Relaxed structures: P-3m1 CaZn2As2(0001) on R-3m MgB9N(10-11)

5 cells of CaZn2As2(0001) on 2 of MgB9N(10-11), with [1-100] along [1-10-1]; the film is strained by +3.6% and −2.3% in the plane and −0.1% along its normal. The learned potential PET-MAD placed the film on the substrate, for up to three pairs of terminations. DFT then relaxed up to 6 Å on each side of the interface, with the rest of the substrate held and the rest of the film rigid, and the same atoms of each slab alone.

The interface (40 As, 144 B, 20 Ca, 16 Mg, 16 N and 40 Zn atoms), relaxed in r2SCAN+rVV10:
276
Lattice="2.7379 6.8397 0 -8.2138 6.8397 0 0 0 57.6" pbc="T T F"
B 0 3.509 6.723
B -2.738 10.348 6.723
B -3.538 5.949 6.826
B 1.938 5.949 6.826
B -1.937 5.95 6.826
B -4.675 12.79 6.826
B -0.003 0.467 6.872
B -2.741 7.307 6.872
N -2.737 2.497 6.971
N -5.475 9.336 6.971
Mg -5.471 7.343 7.192
Mg 0.005 7.343 7.192
B -4.571 4.779 7.396
B -0.9 4.781 7.393
B 0.905 4.779 7.396
B -3.638 11.621 7.393
B 0.001 2.02 7.505
B -1.503 3.034 7.46
B -2.737 8.86 7.505
B -6.711 9.876 7.456
B -4.241 9.874 7.46
B -1.235 9.876 7.456
B -5.475 5.128 8.92
B 0.001 5.128 8.92
B -0.881 2.346 9.047
B 0.882 2.346 9.046
B -4.022 4.061 8.981
B -1.452 4.062 8.981
B 1.453 4.06 8.981
B -3.619 9.186 9.047
B -1.856 9.186 9.046
B -4.19 10.902 8.981
Mg -2.738 6.588 9.222
Mg -5.476 13.428 9.222
N -2.737 4.525 9.619
N -5.475 11.364 9.619
B -5.476 6.608 9.712
B 0 6.608 9.712
B 0.001 3.638 9.917
B -6.347 8.105 9.88
B -4.605 8.107 9.882
B -0.872 8.105 9.88
B 0.871 8.107 9.882
B -2.737 10.478 9.917
B -2.738 4.572 11.12
B -5.476 11.412 11.12
B -6.347 6.933 11.178
B -4.605 6.933 11.178
B -0.871 6.933 11.178
B 0.871 6.933 11.178
B -5.476 8.454 11.334
B 0 8.454 11.334
N 0 3.639 11.444
N -2.738 10.479 11.444
Mg 0 1.61 11.925
Mg -2.738 8.45 11.925
B -3.623 5.843 12.019
B -1.853 5.843 12.019
B 1.853 5.843 12.019
B -4.591 12.683 12.019
B -2.738 3.097 12.146
B -4.193 4.141 12.086
B -1.283 4.141 12.086
B 1.283 4.141 12.086
B -5.476 9.937 12.146
B -4.021 10.981 12.086
B -2.738 6.198 13.511
B -5.476 13.037 13.511
B -3.623 3.452 13.638
B -1.853 3.452 13.638
B -4.193 5.154 13.572
B -1.283 5.154 13.572
B 1.283 5.154 13.572
B -6.361 10.291 13.638
B -4.591 10.291 13.638
B -4.021 11.994 13.572
Mg -5.476 7.685 13.732
Mg 0 7.685 13.732
N -5.476 5.656 14.214
N 0 5.656 14.214
B 0 0.841 14.323
B -2.738 7.68 14.323
B -0.871 2.362 14.479
B 0.871 2.362 14.479
B -2.738 4.723 14.537
B -3.609 9.202 14.479
B -1.867 9.202 14.479
B -5.476 11.563 14.537
B -5.476 5.668 15.734
B 0 5.668 15.734
B -0.871 1.19 15.792
B -7.342 8.029 15.792
B -3.609 8.029 15.792
B -1.867 8.029 15.792
B 0 2.711 15.948
B -2.738 9.55 15.948
N -2.738 4.735 16.057
N -5.476 11.575 16.057
Mg -2.738 2.706 16.539
Mg -5.476 9.546 16.539
B -6.361 6.939 16.633
B -4.591 6.939 16.633
B -0.885 6.939 16.633
B 0.885 6.939 16.633
B -4.021 5.237 16.7
B -1.455 5.237 16.7
B 1.455 5.237 16.7
B -4.193 12.077 16.7
B 0 4.193 16.76
B -2.738 11.033 16.76
B -5.476 7.294 18.125
B 0 7.294 18.125
B -6.931 6.25 18.185
B -4.021 6.25 18.185
B -1.455 6.25 18.185
B 1.455 6.25 18.185
Mg 0 1.942 18.346
B -4.591 4.548 18.252
B -0.885 4.548 18.252
B 0.885 4.548 18.252
Mg -2.738 8.781 18.346
B -3.623 11.387 18.252
N -2.738 6.752 18.828
N -5.476 13.592 18.828
B -5.476 8.776 18.937
B 0 8.776 18.937
B -3.609 3.458 19.093
B -1.867 3.458 19.093
B -6.347 10.298 19.093
B -4.605 10.298 19.093
B -5.476 5.819 19.151
B 0 5.819 19.151
B -2.732 6.757 20.349
B -1.874 2.281 20.394
B -6.34 9.126 20.392
B -4.603 9.124 20.406
B -0.862 9.109 20.416
B -5.476 13.603 20.354
B -2.736 3.804 20.554
B -5.478 10.648 20.579
N 0.008 5.833 20.686
N -5.48 5.865 20.657
Mg -0.011 3.774 21.008
Mg -2.716 10.661 20.98
B -0.889 1.212 21.234
B -3.61 8.033 21.244
B -7.333 8.052 21.212
B -4.188 6.342 21.289
B -1.284 6.307 21.331
B -6.754 6.358 21.312
B 1.279 6.352 21.331
B -1.852 8.013 21.265
B -2.725 5.279 21.372
B -5.48 12.143 21.424
B 0.022 1.636 22.679
B -3.655 5.638 22.83
B -1.277 7.325 22.808
B -6.719 7.426 22.77
B -4.225 7.359 22.775
B 1.262 7.408 22.811
B -2.759 8.343 22.793
B -1.878 5.596 22.928
B 1.845 5.715 22.944
B -4.558 12.56 22.92
Mg -2.948 3.046 22.971
Mg -5.38 9.934 23.043
B -4.686 4.463 23.311
B -2.756 9.928 23.296
N -5.465 7.921 23.367
N -0.016 7.879 23.391
B -3.561 11.337 23.439
B 0.109 3.13 23.478
B 0.055 0.215 23.731
B -0.872 4.471 23.771
B 0.911 4.528 23.769
B -2.838 6.846 23.777
Zn -0.655 7.45 25.196
Zn -1.162 2.83 25.35
Zn -5.352 8.084 25.325
Zn -5.77 12.16 25.33
Zn -4.832 4.295 25.44
As -0.044 5.167 25.697
As -3.512 6.552 25.845
As -7.851 7.716 25.803
As -4.433 10.47 26.258
As -0.561 9.446 26.437
Ca -6.241 5.973 27.802
Ca -2.356 4.779 27.917
Ca 0.933 7.479 27.932
Ca -2.917 8.737 27.881
Ca -6.753 10.116 27.859
As -0.886 2.853 29.672
As -4.73 4.222 29.69
As -1.429 6.949 29.695
As -5.294 8.289 29.657
As -5.837 12.41 29.663
Zn 0.029 5.092 30.438
Zn -3.804 6.46 30.438
Zn -7.637 7.828 30.438
Zn -0.518 9.196 30.438
Zn -4.351 10.564 30.438
Zn -0.903 2.865 32.25
Zn -4.737 4.233 32.25
Zn -1.451 6.969 32.25
Zn -5.284 8.337 32.25
Zn -5.832 12.441 32.25
As 0.02 5.12 33.02
As -3.813 6.488 33.02
As -7.646 7.856 33.02
As -0.528 9.224 33.02
As -4.361 10.592 33.02
Ca -2.352 4.662 34.82
Ca -6.186 6.03 34.82
Ca 0.933 7.398 34.82
Ca -2.9 8.766 34.82
Ca -6.733 10.134 34.82
As -0.891 2.838 36.622
As -4.725 4.206 36.622
As -1.439 6.942 36.622
As -5.272 8.31 36.622
As -5.82 12.414 36.622
Zn 0.029 5.092 37.39
Zn -3.804 6.46 37.39
Zn -7.637 7.828 37.39
Zn -0.518 9.196 37.39
Zn -4.351 10.564 37.39
Zn -0.903 2.865 39.203
Zn -4.737 4.233 39.203
Zn -1.451 6.969 39.203
Zn -5.284 8.337 39.203
Zn -5.832 12.441 39.203
As 0.02 5.12 39.972
As -3.813 6.488 39.972
As -7.646 7.856 39.972
As -0.528 9.224 39.972
As -4.361 10.592 39.972
Ca -2.352 4.662 41.772
Ca -6.186 6.03 41.772
Ca 0.933 7.398 41.772
Ca -2.9 8.766 41.772
Ca -6.733 10.134 41.772
As -0.891 2.838 43.574
As -4.725 4.206 43.574
As -1.439 6.942 43.574
As -5.272 8.31 43.574
As -5.82 12.414 43.574
Zn 0.029 5.092 44.342
Zn -3.804 6.46 44.342
Zn -7.637 7.828 44.342
Zn -0.518 9.196 44.342
Zn -4.351 10.564 44.342
Zn -0.903 2.865 46.155
Zn -4.737 4.233 46.155
Zn -1.451 6.969 46.155
Zn -5.284 8.337 46.155
Zn -5.832 12.441 46.155
As 0.022 5.112 46.916
As -3.811 6.48 46.916
As -7.644 7.848 46.916
As -0.526 9.215 46.916
As -4.359 10.583 46.916
Ca -2.343 4.64 48.711
Ca -6.176 6.008 48.711
Ca 0.942 7.376 48.711
Ca -2.891 8.743 48.711
Ca -6.724 10.111 48.711
As -0.891 2.836 50.657
As -4.724 4.204 50.657
As -1.439 6.939 50.657
As -5.272 8.307 50.657
As -5.819 12.411 50.657
Zn 0.036 5.079 51.015
Zn -3.797 6.447 51.015
Zn -7.63 7.815 51.015
Zn -0.512 9.183 51.015
Zn -4.345 10.551 51.015

The strained slab of P-3m1 CaZn2As2(0001) alone (40 As, 20 Ca and 40 Zn atoms), relaxed in r2SCAN+rVV10:
100
Lattice="2.7379 6.8397 0 -8.2138 6.8397 0 0 0 40.32" pbc="T T F"
Zn -0.887 2.936 7.44
Zn -4.721 4.304 7.441
Zn -1.436 7.04 7.442
Zn -5.267 8.408 7.441
Zn -5.815 12.512 7.441
As 0.037 5.18 7.8
As -3.796 6.547 7.802
As -7.629 7.916 7.799
As -0.51 9.284 7.801
As -4.343 10.651 7.797
Ca -2.338 4.75 9.746
Ca -6.171 6.119 9.744
Ca 0.948 7.486 9.745
Ca -2.886 8.854 9.747
Ca -6.719 10.223 9.747
As -0.867 2.905 11.542
As -4.7 4.272 11.542
As -1.414 7.008 11.542
As -5.248 8.376 11.541
As -5.795 12.48 11.541
Zn 0.059 5.151 12.303
Zn -3.774 6.519 12.303
Zn -7.607 7.887 12.303
Zn -0.488 9.254 12.303
Zn -4.321 10.622 12.303
Zn -0.873 2.924 14.115
Zn -4.706 4.292 14.115
Zn -1.421 7.027 14.115
Zn -5.254 8.395 14.115
Zn -5.802 12.499 14.115
As 0.05 5.179 14.885
As -3.783 6.547 14.885
As -7.616 7.915 14.885
As -0.498 9.283 14.885
As -4.331 10.651 14.885
Ca -2.322 4.721 16.684
Ca -6.155 6.089 16.684
Ca 0.963 7.457 16.684
Ca -2.87 8.825 16.684
Ca -6.703 10.193 16.684
As -0.861 2.897 18.487
As -4.694 4.265 18.487
As -1.409 7.001 18.487
As -5.242 8.369 18.487
As -5.79 12.473 18.487
Zn 0.059 5.151 19.255
Zn -3.774 6.519 19.255
Zn -7.607 7.887 19.255
Zn -0.488 9.254 19.255
Zn -4.321 10.622 19.255
Zn -0.873 2.924 21.067
Zn -4.706 4.292 21.067
Zn -1.421 7.027 21.067
Zn -5.254 8.395 21.067
Zn -5.802 12.499 21.067
As 0.05 5.179 21.837
As -3.783 6.547 21.837
As -7.616 7.915 21.837
As -0.498 9.283 21.837
As -4.331 10.651 21.837
Ca -2.322 4.721 23.637
Ca -6.155 6.089 23.637
Ca 0.963 7.457 23.637
Ca -2.87 8.825 23.637
Ca -6.703 10.193 23.637
As -0.861 2.897 25.439
As -4.694 4.265 25.439
As -1.409 7.001 25.439
As -5.242 8.369 25.439
As -5.79 12.473 25.439
Zn 0.059 5.151 26.207
Zn -3.774 6.519 26.207
Zn -7.607 7.887 26.207
Zn -0.488 9.254 26.207
Zn -4.321 10.622 26.207
Zn -0.873 2.924 28.019
Zn -4.706 4.292 28.019
Zn -1.421 7.027 28.019
Zn -5.254 8.395 28.019
Zn -5.802 12.499 28.019
As 0.052 5.17 28.78
As -3.781 6.538 28.78
As -7.614 7.906 28.78
As -0.495 9.274 28.78
As -4.328 10.642 28.78
Ca -2.313 4.698 30.576
Ca -6.146 6.066 30.576
Ca 0.973 7.434 30.576
Ca -2.86 8.802 30.576
Ca -6.694 10.17 30.576
As -0.861 2.894 32.521
As -4.694 4.262 32.521
As -1.408 6.998 32.521
As -5.242 8.366 32.521
As -5.789 12.47 32.521
Zn 0.066 5.138 32.88
Zn -3.767 6.506 32.88
Zn -7.6 7.874 32.88
Zn -0.481 9.242 32.88
Zn -4.315 10.61 32.88

The interface (40 As, 144 B, 20 Ca, 16 Mg, 16 N and 40 Zn atoms), relaxed in r2SCAN+rVV10:
276
Lattice="2.7379 6.8397 0 -8.2138 6.8397 0 0 0 57.6" pbc="T T F"
B -2.734 3.965 6.601
B -5.472 10.805 6.601
B -1.346 2.938 6.656
B -6.304 8.076 6.702
B -4.649 8.076 6.702
B -0.828 8.076 6.702
B 0.827 8.076 6.702
B -6.867 9.777 6.656
B -4.084 9.778 6.656
B -1.391 9.777 6.656
Mg -5.486 5.531 6.849
Mg -0.01 5.531 6.849
N 0.002 3.392 7.142
N -2.736 10.232 7.142
B -2.738 5.515 7.21
B -5.476 12.354 7.21
B -7.364 6.999 7.376
B -3.589 6.996 7.376
B -1.888 6.999 7.376
B 1.886 6.996 7.376
B -2.738 2.495 7.595
B -5.476 9.335 7.595
B 0.001 3.464 8.682
B -3.601 5.846 8.722
B -1.873 5.848 8.723
B 1.875 5.846 8.722
B -2.737 10.303 8.682
B -4.611 12.687 8.723
B 0 0.511 8.877
B -2.738 7.351 8.877
N -2.737 2.559 9.092
N -5.475 9.398 9.092
Mg -5.476 7.358 9.426
Mg 0 7.358 9.426
B -4.591 4.764 9.565
B -0.884 4.764 9.564
B 0.885 4.764 9.565
B -3.622 11.603 9.564
B 0.001 1.99 9.704
B -1.453 3.057 9.674
B -2.737 8.829 9.704
B -6.759 9.896 9.674
B -4.191 9.897 9.674
B -1.283 9.896 9.674
B -4.021 4.058 11.124
B -1.455 4.058 11.124
B 1.455 4.058 11.124
B -5.476 5.102 11.063
B 0 5.102 11.063
B -4.193 10.898 11.124
B -0.885 2.356 11.19
B 0.885 2.356 11.19
B -3.623 9.195 11.19
B -1.853 9.195 11.19
Mg -2.738 6.589 11.284
Mg -5.476 13.429 11.284
N -2.738 4.56 11.766
N -5.476 11.4 11.766
B -5.476 6.584 11.876
B 0 6.584 11.876
B -6.347 8.106 12.032
B -4.605 8.106 12.032
B -0.871 8.106 12.032
B 0.871 8.106 12.032
B 0 3.627 12.09
B -2.738 10.467 12.09
B -2.738 4.572 13.286
B -6.347 6.933 13.344
B -4.605 6.933 13.344
B -0.871 6.933 13.344
B 0.871 6.933 13.344
B -5.476 11.412 13.286
B -5.476 8.454 13.5
B 0 8.454 13.5
N 0 3.639 13.61
N -2.738 10.479 13.61
Mg 0 1.61 14.092
Mg -2.738 8.45 14.092
B -3.623 5.843 14.185
B -1.853 5.843 14.185
B 1.853 5.843 14.185
B -4.591 12.683 14.185
B -2.738 3.097 14.312
B -4.193 4.141 14.252
B -1.283 4.141 14.252
B 1.283 4.141 14.252
B -5.476 9.937 14.312
B -4.021 10.981 14.252
B -4.193 5.154 15.738
B -1.283 5.154 15.738
B 1.283 5.154 15.738
B -2.738 6.198 15.677
B -4.021 11.994 15.738
B -5.476 13.037 15.677
B -3.623 3.452 15.804
B -1.853 3.452 15.804
B -6.361 10.291 15.804
B -4.591 10.291 15.804
Mg -5.476 7.685 15.898
Mg 0 7.685 15.898
N -5.476 5.656 16.38
N 0 5.656 16.38
B 0 0.841 16.49
B -2.738 7.68 16.49
B -0.871 2.362 16.645
B 0.871 2.362 16.645
B -3.609 9.202 16.645
B -1.867 9.202 16.645
B -2.738 4.723 16.703
B -5.476 11.563 16.703
B -5.476 5.668 17.9
B 0 5.668 17.9
B -0.871 1.19 17.958
B -7.342 8.029 17.958
B -3.609 8.029 17.958
B -1.867 8.029 17.958
B 0 2.711 18.114
B -2.738 9.55 18.114
N -2.738 4.735 18.224
N -5.476 11.575 18.224
Mg -2.738 2.706 18.706
Mg -5.476 9.546 18.706
B -6.361 6.939 18.799
B -4.591 6.939 18.799
B -0.885 6.939 18.799
B 0.885 6.939 18.799
B 0 4.193 18.926
B -4.021 5.237 18.866
B -1.455 5.237 18.866
B 1.455 5.237 18.866
B -2.738 11.033 18.926
B -4.193 12.077 18.866
B -6.922 6.239 20.338
B -4.029 6.247 20.343
B 1.452 6.252 20.342
B -5.48 7.312 20.302
B -0.009 7.299 20.279
B -4.601 4.557 20.414
B -0.881 4.551 20.411
B 0.891 4.55 20.432
B -1.457 6.241 20.351
B -3.628 11.383 20.421
Mg -0.056 1.96 20.555
Mg -2.69 8.748 20.56
N -2.752 6.706 20.994
B -0.023 8.801 21.036
N -5.456 13.561 20.977
B -3.618 3.482 21.239
B -1.893 3.469 21.204
B -5.485 8.79 21.168
B -5.48 5.824 21.306
B 0.007 5.825 21.314
B -6.338 10.339 21.336
B -4.591 10.311 21.316
B -1.897 2.277 22.491
B -2.76 6.725 22.515
B -0.862 9.11 22.533
B -5.46 13.616 22.47
B -4.581 9.127 22.62
B -2.715 3.78 22.713
B -6.323 9.171 22.675
N -5.481 5.845 22.845
N 0.023 5.849 22.849
B -5.447 10.655 22.832
Mg -2.649 10.609 23.126
B -0.872 1.212 23.227
Mg -0.21 3.784 23.29
B -1.856 7.992 23.327
B -7.41 8.091 23.325
B -6.777 6.371 23.416
B -1.296 6.386 23.41
B 1.289 6.437 23.354
B -3.584 8.024 23.415
B -2.634 5.25 23.542
B -4.2 6.353 23.451
B -5.489 12.217 23.584
Zn -5.893 10.614 25.116
Zn -0.966 1.22 25.315
Zn -4.872 7.244 25.274
Zn -2.294 8.685 25.274
As -3.83 5.018 25.519
Zn -1.391 5.603 25.464
As -7.414 6.21 25.515
As 0.015 3.595 25.997
As -4.383 9.245 26.438
As -0.437 7.706 26.455
Ca -3.299 11.455 27.791
Ca -2.272 3.169 27.853
Ca 0.96 5.804 27.91
Ca -6.737 8.687 27.916
Ca -2.84 7.289 28.016
As -0.832 1.321 29.679
As -1.382 5.422 29.708
As -5.225 6.806 29.675
As -1.919 9.57 29.688
As -5.733 10.914 29.69
Zn 0.099 3.586 30.455
Zn -3.734 4.954 30.455
Zn -7.567 6.322 30.455
Zn -0.449 7.69 30.455
Zn -4.282 9.058 30.455
Zn -0.834 1.359 32.267
Zn -1.382 5.463 32.267
Zn -5.215 6.831 32.267
Zn -1.929 9.567 32.267
Zn -5.762 10.935 32.267
As 0.089 3.615 33.037
As -3.744 4.983 33.037
As -7.577 6.351 33.037
As -0.458 7.718 33.037
As -4.291 9.086 33.037
Ca -2.283 3.157 34.836
Ca 1.003 5.893 34.836
Ca -2.83 7.261 34.836
Ca -6.664 8.629 34.836
Ca -3.378 11.364 34.836
As -0.822 1.333 36.639
As -1.37 5.437 36.639
As -5.203 6.804 36.639
As -1.917 9.54 36.639
As -5.75 10.908 36.639
Zn 0.099 3.586 37.407
Zn -3.734 4.954 37.407
Zn -7.567 6.322 37.407
Zn -0.449 7.69 37.407
Zn -4.282 9.058 37.407
Zn -0.834 1.359 39.219
Zn -1.382 5.463 39.219
Zn -5.215 6.831 39.219
Zn -1.929 9.567 39.219
Zn -5.762 10.935 39.219
As 0.089 3.615 39.989
As -3.744 4.983 39.989
As -7.577 6.351 39.989
As -0.458 7.718 39.989
As -4.291 9.086 39.989
Ca -2.283 3.157 41.788
Ca 1.003 5.893 41.788
Ca -2.83 7.261 41.788
Ca -6.664 8.629 41.788
Ca -3.378 11.364 41.788
As -0.822 1.333 43.591
As -1.37 5.437 43.591
As -5.203 6.804 43.591
As -1.917 9.54 43.591
As -5.75 10.908 43.591
Zn 0.099 3.586 44.359
Zn -3.734 4.954 44.359
Zn -7.567 6.322 44.359
Zn -0.449 7.69 44.359
Zn -4.282 9.058 44.359
Zn -0.834 1.359 46.171
Zn -1.382 5.463 46.171
Zn -5.215 6.831 46.171
Zn -1.929 9.567 46.171
Zn -5.762 10.935 46.171
As 0.092 3.606 46.932
As -3.742 4.974 46.932
As -7.575 6.342 46.932
As -0.456 7.71 46.932
As -4.289 9.078 46.932
Ca -2.274 3.134 48.728
Ca 1.012 5.87 48.728
Ca -2.821 7.238 48.728
Ca -6.654 8.606 48.728
Ca -3.369 11.342 48.728
As -0.822 1.33 50.673
As -1.369 5.434 50.673
As -5.202 6.802 50.673
As -1.917 9.538 50.673
As -5.75 10.905 50.673
Zn 0.105 3.574 51.032
Zn -3.728 4.941 51.032
Zn -7.561 6.309 51.032
Zn -0.442 7.677 51.032
Zn -4.275 9.045 51.032
